Relaxed structures from a DFT study of CH3CH2C adsorbed on Co(0001)

They can include metastable forms and reference structures, such as a clean host or a free molecule. Learned potentials proposed many of the starting structures, and made any amorphous part.

A slab (C3Co64H5, net moment 102.4 μB), relaxed in rev-vdW-DF2 with the first 32 atoms held:
72
Lattice="9.913 0 0 -4.9565 8.5849 0 0 0 22.5" pbc="T T F"
Co 0 1.431 6
Co 2.478 1.431 6
Co 4.957 1.431 6
Co 7.435 1.431 6
Co -1.239 3.577 6
Co 1.239 3.577 6
Co 3.717 3.577 6
Co 6.196 3.577 6
Co -2.478 5.723 6
Co 0 5.723 6
Co 2.478 5.723 6
Co 4.957 5.723 6
Co -3.717 7.87 6
Co -1.239 7.87 6
Co 1.239 7.87 6
Co 3.717 7.87 6
Co 1.239 0.715 8.001
Co 3.717 0.715 8.001
Co 6.196 0.715 8.001
Co 8.674 0.715 8.001
Co 0 2.862 8.001
Co 2.478 2.862 8.001
Co 4.957 2.862 8.001
Co 7.435 2.862 8.001
Co -1.239 5.008 8.001
Co 1.239 5.008 8.001
Co 3.717 5.008 8.001
Co 6.196 5.008 8.001
Co -2.478 7.154 8.001
Co 0 7.154 8.001
Co 2.478 7.154 8.001
Co 4.957 7.154 8.001
Co 0.012 1.422 10.036
Co 2.487 1.429 10.044
Co 4.96 1.429 10.045
Co 7.435 1.423 10.036
Co -1.233 3.571 10.037
Co 1.244 3.574 10.039
Co 3.723 3.57 10.043
Co 6.202 3.574 10.039
Co -2.473 5.72 10.037
Co 0.008 5.72 10.037
Co 2.491 5.718 10.037
Co 4.956 5.717 10.036
Co -3.713 7.873 10.037
Co -1.233 7.865 10.039
Co 1.247 7.873 10.038
Co 3.722 7.866 10.039
Co 1.259 0.722 11.983
Co 3.723 0.706 11.985
Co 6.184 0.722 11.982
Co 8.68 0.743 12.025
Co 0 2.853 11.976
Co 2.477 2.863 11.985
Co 4.967 2.863 11.985
Co 7.443 2.852 11.978
Co -1.235 5.005 11.977
Co 1.248 5.012 11.976
Co 3.722 4.986 11.981
Co 6.195 5.014 11.978
Co 2.46 7.136 12.034
Co 4.98 7.139 12.025
Co -2.483 7.151 11.977
Co 0.013 7.152 11.978
C 3.723 7.874 13.209
C 3.72 7.885 14.706
H 0.116 0.987 14.994
H -4.036 7.984 15.015
H 2.815 8.42 15.048
H 3.618 6.843 15.061
C 4.971 8.526 15.323
H 4.907 8.509 16.42

A slab (C3Co64H5, net moment 102.4 μB), relaxed in rev-vdW-DF2 with the first 32 atoms held:
72
Lattice="9.913 0 0 -4.9565 8.5849 0 0 0 22.5" pbc="T T F"
Co 0 1.431 6
Co 2.478 1.431 6
Co 4.957 1.431 6
Co 7.435 1.431 6
Co -1.239 3.577 6
Co 1.239 3.577 6
Co 3.717 3.577 6
Co 6.196 3.577 6
Co -2.478 5.723 6
Co 0 5.723 6
Co 2.478 5.723 6
Co 4.957 5.723 6
Co -3.717 7.87 6
Co -1.239 7.87 6
Co 1.239 7.87 6
Co 3.717 7.87 6
Co 1.239 0.715 8.001
Co 3.717 0.715 8.001
Co 6.196 0.715 8.001
Co 8.674 0.715 8.001
Co 0 2.862 8.001
Co 2.478 2.862 8.001
Co 4.957 2.862 8.001
Co 7.435 2.862 8.001
Co -1.239 5.008 8.001
Co 1.239 5.008 8.001
Co 3.717 5.008 8.001
Co 6.196 5.008 8.001
Co -2.478 7.154 8.001
Co 0 7.154 8.001
Co 2.478 7.154 8.001
Co 4.957 7.154 8.001
Co 0.011 1.422 10.037
Co 2.487 1.43 10.043
Co 4.96 1.429 10.045
Co 7.436 1.422 10.039
Co -1.232 3.571 10.037
Co 1.244 3.574 10.039
Co 3.723 3.571 10.044
Co 6.203 3.574 10.039
Co -2.473 5.721 10.037
Co 0.009 5.72 10.037
Co 2.492 5.718 10.036
Co 4.956 5.717 10.036
Co -3.712 7.873 10.036
Co -1.233 7.865 10.039
Co 1.246 7.874 10.036
Co 3.723 7.867 10.039
Co 1.261 0.722 11.981
Co 3.722 0.706 11.985
Co 6.184 0.722 11.982
Co 8.68 0.74 12.035
Co 0.001 2.852 11.976
Co 2.476 2.862 11.985
Co 4.967 2.862 11.985
Co 7.443 2.852 11.979
Co -1.235 5.005 11.977
Co 1.247 5.012 11.977
Co 3.721 4.987 11.983
Co 6.196 5.013 11.976
Co 2.458 7.133 12.026
Co 4.983 7.141 12.024
Co -2.483 7.151 11.977
Co 0.012 7.152 11.977
C 3.719 7.86 13.207
C 3.699 7.854 14.704
H 3.467 5.703 14.976
H 5.156 6.262 15.03
H 2.679 8.116 15.041
H 9.319 0.077 15.064
C 4.126 6.515 15.321
H 4.074 6.566 16.418

A slab (C3Co64H5, net moment 102.4 μB), relaxed in rev-vdW-DF2 with the first 32 atoms held:
72
Lattice="9.913 0 0 -4.9565 8.5849 0 0 0 22.5" pbc="T T F"
Co 0 1.431 6
Co 2.478 1.431 6
Co 4.957 1.431 6
Co 7.435 1.431 6
Co -1.239 3.577 6
Co 1.239 3.577 6
Co 3.717 3.577 6
Co 6.196 3.577 6
Co -2.478 5.723 6
Co 0 5.723 6
Co 2.478 5.723 6
Co 4.957 5.723 6
Co -3.717 7.87 6
Co -1.239 7.87 6
Co 1.239 7.87 6
Co 3.717 7.87 6
Co 1.239 0.715 8.001
Co 3.717 0.715 8.001
Co 6.196 0.715 8.001
Co 8.674 0.715 8.001
Co 0 2.862 8.001
Co 2.478 2.862 8.001
Co 4.957 2.862 8.001
Co 7.435 2.862 8.001
Co -1.239 5.008 8.001
Co 1.239 5.008 8.001
Co 3.717 5.008 8.001
Co 6.196 5.008 8.001
Co -2.478 7.154 8.001
Co 0 7.154 8.001
Co 2.478 7.154 8.001
Co 4.957 7.154 8.001
Co 0.011 1.422 10.037
Co 2.487 1.43 10.043
Co 4.96 1.429 10.045
Co 7.436 1.422 10.038
Co -1.232 3.571 10.037
Co 1.244 3.574 10.039
Co 3.724 3.571 10.044
Co 6.203 3.574 10.039
Co -2.473 5.721 10.036
Co 0.009 5.721 10.037
Co 2.492 5.718 10.037
Co 4.956 5.717 10.036
Co -3.712 7.873 10.036
Co -1.233 7.866 10.039
Co 1.247 7.874 10.036
Co 3.724 7.867 10.039
Co 1.261 0.722 11.981
Co 3.722 0.706 11.985
Co 6.184 0.723 11.982
Co 8.68 0.74 12.034
Co 0.001 2.852 11.976
Co 2.477 2.862 11.985
Co 4.968 2.862 11.985
Co 7.443 2.852 11.979
Co -1.235 5.006 11.977
Co 1.247 5.012 11.977
Co 3.721 4.987 11.983
Co 6.196 5.013 11.975
Co 2.458 7.133 12.027
Co 4.983 7.142 12.023
Co -2.483 7.151 11.977
Co 0.013 7.152 11.977
C 3.72 7.861 13.207
C 3.7 7.856 14.703
H 3.552 5.698 14.979
H 5.218 6.321 15.033
H 2.671 8.08 15.04
H 9.289 0.105 15.062
C 4.178 6.536 15.323
H 4.123 6.587 16.42

A slab (C3Co64H5, net moment 102.4 μB), relaxed in rev-vdW-DF2 with the first 32 atoms held:
72
Lattice="9.913 0 0 -4.9565 8.5849 0 0 0 22.5" pbc="T T F"
Co 0 1.431 6
Co 2.478 1.431 6
Co 4.957 1.431 6
Co 7.435 1.431 6
Co -1.239 3.577 6
Co 1.239 3.577 6
Co 3.717 3.577 6
Co 6.196 3.577 6
Co -2.478 5.723 6
Co 0 5.723 6
Co 2.478 5.723 6
Co 4.957 5.723 6
Co -3.717 7.87 6
Co -1.239 7.87 6
Co 1.239 7.87 6
Co 3.717 7.87 6
Co 1.239 0.715 8.001
Co 3.717 0.715 8.001
Co 6.196 0.715 8.001
Co 8.674 0.715 8.001
Co 0 2.862 8.001
Co 2.478 2.862 8.001
Co 4.957 2.862 8.001
Co 7.435 2.862 8.001
Co -1.239 5.008 8.001
Co 1.239 5.008 8.001
Co 3.717 5.008 8.001
Co 6.196 5.008 8.001
Co -2.478 7.154 8.001
Co 0 7.154 8.001
Co 2.478 7.154 8.001
Co 4.957 7.154 8.001
Co 0.011 1.422 10.037
Co 2.487 1.43 10.043
Co 4.96 1.429 10.045
Co 7.436 1.422 10.039
Co -1.232 3.571 10.037
Co 1.244 3.574 10.039
Co 3.723 3.571 10.044
Co 6.203 3.574 10.039
Co -2.473 5.721 10.037
Co 0.008 5.721 10.037
Co 2.492 5.717 10.036
Co 4.956 5.717 10.037
Co -3.712 7.873 10.036
Co -1.233 7.865 10.039
Co 1.246 7.874 10.036
Co 3.723 7.867 10.039
Co 1.261 0.722 11.981
Co 3.722 0.706 11.985
Co 6.184 0.722 11.982
Co 8.68 0.74 12.035
Co 0 2.852 11.976
Co 2.476 2.862 11.985
Co 4.968 2.862 11.985
Co 7.443 2.852 11.979
Co -1.235 5.005 11.977
Co 1.247 5.012 11.976
Co 3.721 4.987 11.983
Co 6.196 5.014 11.976
Co 2.458 7.134 12.026
Co 4.982 7.141 12.024
Co -2.483 7.151 11.978
Co 0.012 7.152 11.977
C 3.718 7.861 13.208
C 3.699 7.855 14.705
H 3.295 5.729 14.978
H 5.024 6.15 15.029
H 2.704 8.197 15.043
H 9.382 0.022 15.065
C 4.018 6.485 15.321
H 3.971 6.541 16.418
